Relaxed structures: P4/mmm MnIr(101) on Fm-3m LaMg3(111)

1 cell of MnIr(101) on 1 of LaMg3(111), with [11-1] along [10-1]; the film is strained by +1.3% and −3.2% in the plane and +1.1% along its normal. The learned potential PET-MAD placed the film on the substrate, for up to three pairs of terminations. DFT then relaxed up to 6 Å on each side of the interface, with the rest of the substrate held and the rest of the film rigid, and the same atoms of each slab alone.

The interface (12 Ir, 3 La, 9 Mg and 12 Mn atoms), relaxed in r2SCAN+rVV10:
36
Lattice="5.2818 0 0 -2.6409 4.5742 0 0 0 38.4" pbc="T T F"
Mg 0.001 3.056 7.059
Mg 0.002 0.007 7.623
La 2.642 1.533 8.793
Mg 0.003 3.056 10.016
Mg 0.001 0.001 10.99
Mg 2.641 1.525 12.077
La 0 3.049 13.155
Mg -2.635 4.571 14.4
Mg 2.637 1.527 15.267
Mg -0.027 3.065 16.434
La 5.27 0.007 17.838
Mg 2.587 1.556 18.258
Mn -0.104 3.108 20.131
Ir 1.223 0.831 20.425
Ir 2.531 3.098 20.426
Mn 3.862 0.819 20.558
Ir -0.165 1.637 22.623
Mn -1.489 3.908 22.57
Ir 1.139 3.897 22.623
Mn 2.468 1.623 22.651
Ir 2.381 0.146 24.807
Mn 5.02 0.15 24.778
Mn 1.061 2.436 24.816
Ir 3.704 2.437 24.806
Ir 0.96 0.97 26.977
Mn 3.601 0.97 26.977
Mn -0.361 3.257 26.977
Ir 2.28 3.257 26.977
Ir -0.486 1.804 29.174
Mn 2.154 1.804 29.174
Mn -1.807 4.092 29.174
Ir 0.834 4.092 29.174
Ir 2.029 0.352 31.371
Mn 4.67 0.352 31.371
Mn 0.708 2.639 31.371
Ir 3.349 2.639 31.371

The strained slab of P4/mmm MnIr(101) alone (12 Ir and 12 Mn atoms), relaxed in r2SCAN+rVV10:
24
Lattice="5.2818 0 0 -2.6409 4.5742 0 0 0 24" pbc="T T F"
Mn 3.79 0.859 6.498
Mn -0.172 3.146 6.498
Ir 1.152 0.858 6.611
Ir 2.472 3.145 6.611
Mn 2.402 1.661 8.734
Mn -1.56 3.948 8.734
Ir -0.242 1.662 8.756
Ir 1.078 3.95 8.756
Ir 2.295 0.198 10.923
Mn 4.934 0.198 10.92
Mn 0.973 2.485 10.92
Ir 3.615 2.485 10.923
Ir 0.854 1.029 13.098
Mn 3.495 1.029 13.098
Mn -0.467 3.317 13.098
Ir 2.174 3.317 13.098
Ir -0.593 1.864 15.295
Mn 2.048 1.864 15.295
Mn -1.913 4.151 15.295
Ir 0.728 4.151 15.295
Ir 1.923 0.412 17.492
Mn 4.564 0.412 17.492
Mn 0.602 2.699 17.492
Ir 3.243 2.699 17.492

The interface (12 Ir, 3 La, 9 Mg and 12 Mn atoms), relaxed in r2SCAN+rVV10:
36
Lattice="5.2818 0 0 -2.6409 4.5742 0 0 0 38.4" pbc="T T F"
Mg 2.645 1.53 6.836
Mg 0.006 3.052 8.084
Mg 0.005 0.003 8.363
La 2.643 1.532 9.919
Mg 0.005 3.055 11.118
Mg 0 0 12.1
Mg 2.641 1.525 13.178
La -0.015 3.033 14.479
Mg 2.629 4.555 15.142
Mg 2.607 1.5 16.347
Mg -0.096 2.991 18.175
La 2.597 4.546 18.262
Mn 2.595 1.503 20.441
Ir -0.049 1.531 20.613
Ir -1.341 3.771 20.613
Mn 1.252 3.776 20.77
Mn 1.213 0.704 22.785
Ir 3.853 0.716 22.839
Ir 2.539 2.985 22.842
Mn -0.114 2.99 22.876
Ir 1.139 2.186 25.031
Mn 3.777 2.188 25.035
Ir -0.186 4.48 25.03
Mn 2.456 4.475 24.999
Ir -0.281 1.375 27.204
Mn 2.36 1.375 27.204
Ir -1.601 3.662 27.204
Mn 1.04 3.662 27.204
Mn 0.914 0.54 29.401
Ir 3.555 0.54 29.401
Mn -0.406 2.827 29.401
Ir 2.234 2.827 29.401
Ir 0.788 1.992 31.598
Mn 3.429 1.992 31.598
Ir -0.532 4.279 31.598
Mn 2.109 4.279 31.598

The interface (12 Ir, 3 La, 9 Mg and 12 Mn atoms), relaxed in r2SCAN+rVV10:
36
Lattice="5.2818 0 0 -2.6409 4.5742 0 0 0 38.4" pbc="T T F"
La 0.001 0.008 6.902
Mg 2.645 1.53 8.072
Mg -0.001 3.053 9.009
Mg 0.001 0.002 10.099
La 2.64 1.527 11.223
Mg 0 3.049 12.261
Mg 0 0 13.339
Mg 2.628 1.525 14.465
La -0.01 3.052 15.364
Mg 0.024 0.021 17.013
Mg 2.65 1.546 18.066
Mg 0.111 3.136 18.46
Mn 0.021 0.036 20.378
Ir 2.67 0.077 20.582
Mn -1.303 2.325 20.645
Ir 1.374 2.309 20.585
Mn 1.295 3.82 22.703
Ir -0.022 1.525 22.753
Mn 2.615 1.533 22.784
Ir -1.352 3.827 22.754
Mn 1.204 0.721 24.94
Ir 3.846 0.718 24.938
Mn -0.121 3.005 24.917
Ir 2.522 3.01 24.939
Ir 1.11 2.195 27.113
Mn 3.751 2.195 27.113
Ir -0.21 4.482 27.113
Mn 2.431 4.482 27.113
Ir -0.336 1.36 29.309
Mn 2.305 1.36 29.309
Ir -1.656 3.647 29.309
Mn 0.985 3.647 29.309
Mn 0.859 0.525 31.506
Ir 3.5 0.525 31.506
Mn -0.462 2.812 31.506
Ir 2.179 2.812 31.506
